Relaxed surfaces of Nb3Mo7 (P4/mmm)

Miller indices refer to the conventional cell with roughly a = 3.2 Å, c = 16.0 Å. A slab's termination, or an adsorbate's site, needn't be the most stable one. Unless it was free, the lattice is the bulk crystal's, which may come from another functional.

A (118) slab (49 Mo and 21 Nb atoms), relaxed in r2SCAN:
70
Lattice="4.5113 0 0 0 24.1208 0 0 0 25.5118" pbc="T T F"
Mo 0 8.417 7.652
Nb 0 5.699 7.804
Mo 0 2.939 8.167
Nb 2.256 12.297 8.345
Mo 2.256 15.061 8.258
Mo 0 0.194 8.579
Mo 2.256 9.435 8.61
Mo 0 21.63 8.82
Mo 2.256 6.793 8.912
Nb 0 18.902 8.974
Nb 2.256 4.007 9.15
Mo 0 16.052 9.228
Mo 2.256 1.236 9.496
Mo 0 13.412 9.479
Nb 0 10.62 9.627
Mo 2.256 22.654 9.816
Mo 0 7.833 10.046
Mo 2.256 20.021 10.095
Nb 2.256 17.255 10.26
Mo 0 5.149 10.383
Mo 2.256 14.424 10.616
Nb 0 2.402 10.682
Mo 2.256 11.728 10.908
Mo 0 23.751 10.987
Nb 2.256 8.941 11.233
Mo 0 21.009 11.271
Mo 2.256 6.146 11.537
Mo 0 18.313 11.518
Nb 0 15.537 11.82
Mo 2.256 3.469 11.913
Mo 0 12.715 12.076
Nb 2.256 0.679 12.173
Mo 0 10.033 12.432
Mo 2.256 22.014 12.465
Nb 0 7.246 12.756
Mo 2.256 19.306 12.756
Mo 2.256 16.599 13.047
Mo 0 4.459 13.08
Nb 2.256 13.813 13.339
Mo 0 1.777 13.435
Mo 2.256 11.022 13.599
Nb 0 23.075 13.692
Mo 2.256 8.345 13.974
Mo 0 20.299 13.994
Mo 0 17.603 14.241
Nb 2.256 5.551 14.279
Mo 0 14.862 14.525
Mo 2.256 2.764 14.604
Nb 0 12.09 14.83
Mo 2.256 0.068 14.895
Mo 0 9.343 15.128
Nb 2.256 21.358 15.252
Mo 2.256 18.592 15.417
Mo 0 6.659 15.465
Mo 2.256 15.959 15.695
Nb 0 3.872 15.884
Mo 0 1.08 16.033
Mo 2.256 13.256 16.015
Mo 0 22.561 16.284
Nb 2.256 10.484 16.361
Nb 0 19.711 16.537
Mo 2.256 7.699 16.6
Mo 0 16.983 16.691
Mo 2.256 5.057 16.902
Mo 0 14.298 16.933
Nb 2.256 2.195 17.167
Mo 0 11.553 17.345
Mo 2.256 23.552 17.254
Nb 0 8.793 17.708
Mo 0 6.075 17.859

A (221) slab (70 Mo and 30 Nb atoms), relaxed in r2SCAN with the first 38 atoms held:
100
Lattice="4.5113 0 0 2.2556 32.0909 0 0 0 25.9139" pbc="T T F"
Mo 4.511 22.078 10.879
Mo 2.256 23.632 10.988
Mo 4.511 25.186 11.098
Nb 2.256 26.799 11.211
Mo 4.511 28.452 11.328
Mo 2.256 29.972 11.435
Nb 4.511 31.615 11.551
Mo 4.511 1.168 11.667
Mo 2.256 2.688 11.774
Nb 4.511 4.341 11.89
Mo 2.256 5.953 12.004
Mo 4.511 7.507 12.113
Mo 2.256 9.061 12.223
Nb 4.511 10.674 12.336
Mo 2.256 12.327 12.453
Mo 4.511 13.847 12.56
Nb 2.256 15.491 12.676
Mo 4.511 17.134 12.792
Mo 2.256 18.654 12.899
Nb 4.511 20.307 13.015
Mo 2.256 21.92 13.129
Mo 4.511 23.474 13.238
Mo 2.256 25.028 13.348
Nb 4.511 26.641 13.461
Mo 2.256 28.293 13.578
Mo 4.511 29.814 13.685
Nb 2.256 31.457 13.801
Mo 2.256 1.009 13.917
Mo 4.511 2.529 14.024
Nb 2.256 4.182 14.14
Mo 4.511 5.795 14.254
Mo 2.256 7.349 14.363
Mo 4.511 8.903 14.473
Nb 2.256 10.516 14.587
Mo 4.511 12.169 14.703
Mo 2.256 13.689 14.81
Nb 4.511 15.332 14.926
Mo 2.256 16.975 15.042
Nb 4.511 4.801 7.566
Mo 2.256 6.379 7.645
Mo 4.511 7.875 7.798
Mo 2.256 9.426 7.818
Nb 4.511 11.04 7.842
Mo 2.256 12.683 8.056
Mo 4.511 14.165 8.166
Nb 2.256 15.831 8.169
Mo 4.511 17.465 8.398
Mo 2.256 18.954 8.507
Nb 4.511 20.627 8.517
Mo 2.256 22.241 8.722
Mo 4.511 23.777 8.892
Mo 2.256 25.33 8.944
Nb 4.511 26.949 8.972
Mo 2.256 28.613 9.199
Mo 4.511 30.107 9.3
Nb 2.256 31.79 9.328
Mo 2.256 1.336 9.51
Mo 4.511 2.846 9.574
Nb 2.256 4.449 9.567
Mo 4.511 6.102 9.758
Mo 2.256 7.668 9.881
Mo 4.511 9.251 9.975
Nb 2.256 10.855 10.079
Mo 4.511 12.493 10.2
Mo 2.256 14.025 10.309
Nb 4.511 15.659 10.414
Mo 2.256 17.29 10.539
Mo 4.511 18.826 10.646
Nb 2.256 20.463 10.752
Mo 4.511 18.502 15.153
Nb 2.256 20.137 15.276
Mo 4.511 21.745 15.379
Mo 2.256 23.311 15.469
Mo 4.511 24.873 15.599
Nb 2.256 26.479 15.721
Mo 4.511 28.114 15.831
Mo 2.256 29.649 15.938
Nb 4.511 31.284 16.057
Mo 4.511 0.833 16.16
Mo 2.256 2.388 16.306
Nb 4.511 4.025 16.395
Mo 2.256 5.663 16.416
Mo 4.511 7.202 16.447
Mo 2.256 8.763 16.619
Nb 4.511 10.37 16.824
Mo 2.256 12.048 16.841
Mo 4.511 13.533 16.946
Nb 2.256 15.179 17.175
Mo 4.511 16.832 17.183
Mo 2.255 18.324 17.29
Nb 4.511 19.98 17.514
Mo 2.255 21.615 17.532
Mo 4.511 23.151 17.576
Mo 2.256 24.69 17.75
Nb 4.511 26.295 17.968
Mo 2.255 27.959 17.967
Mo 4.511 29.436 18.084
Mo 2.256 0.627 18.246
Mo 4.511 2.015 18.314
Nb 2.255 31.076 18.265
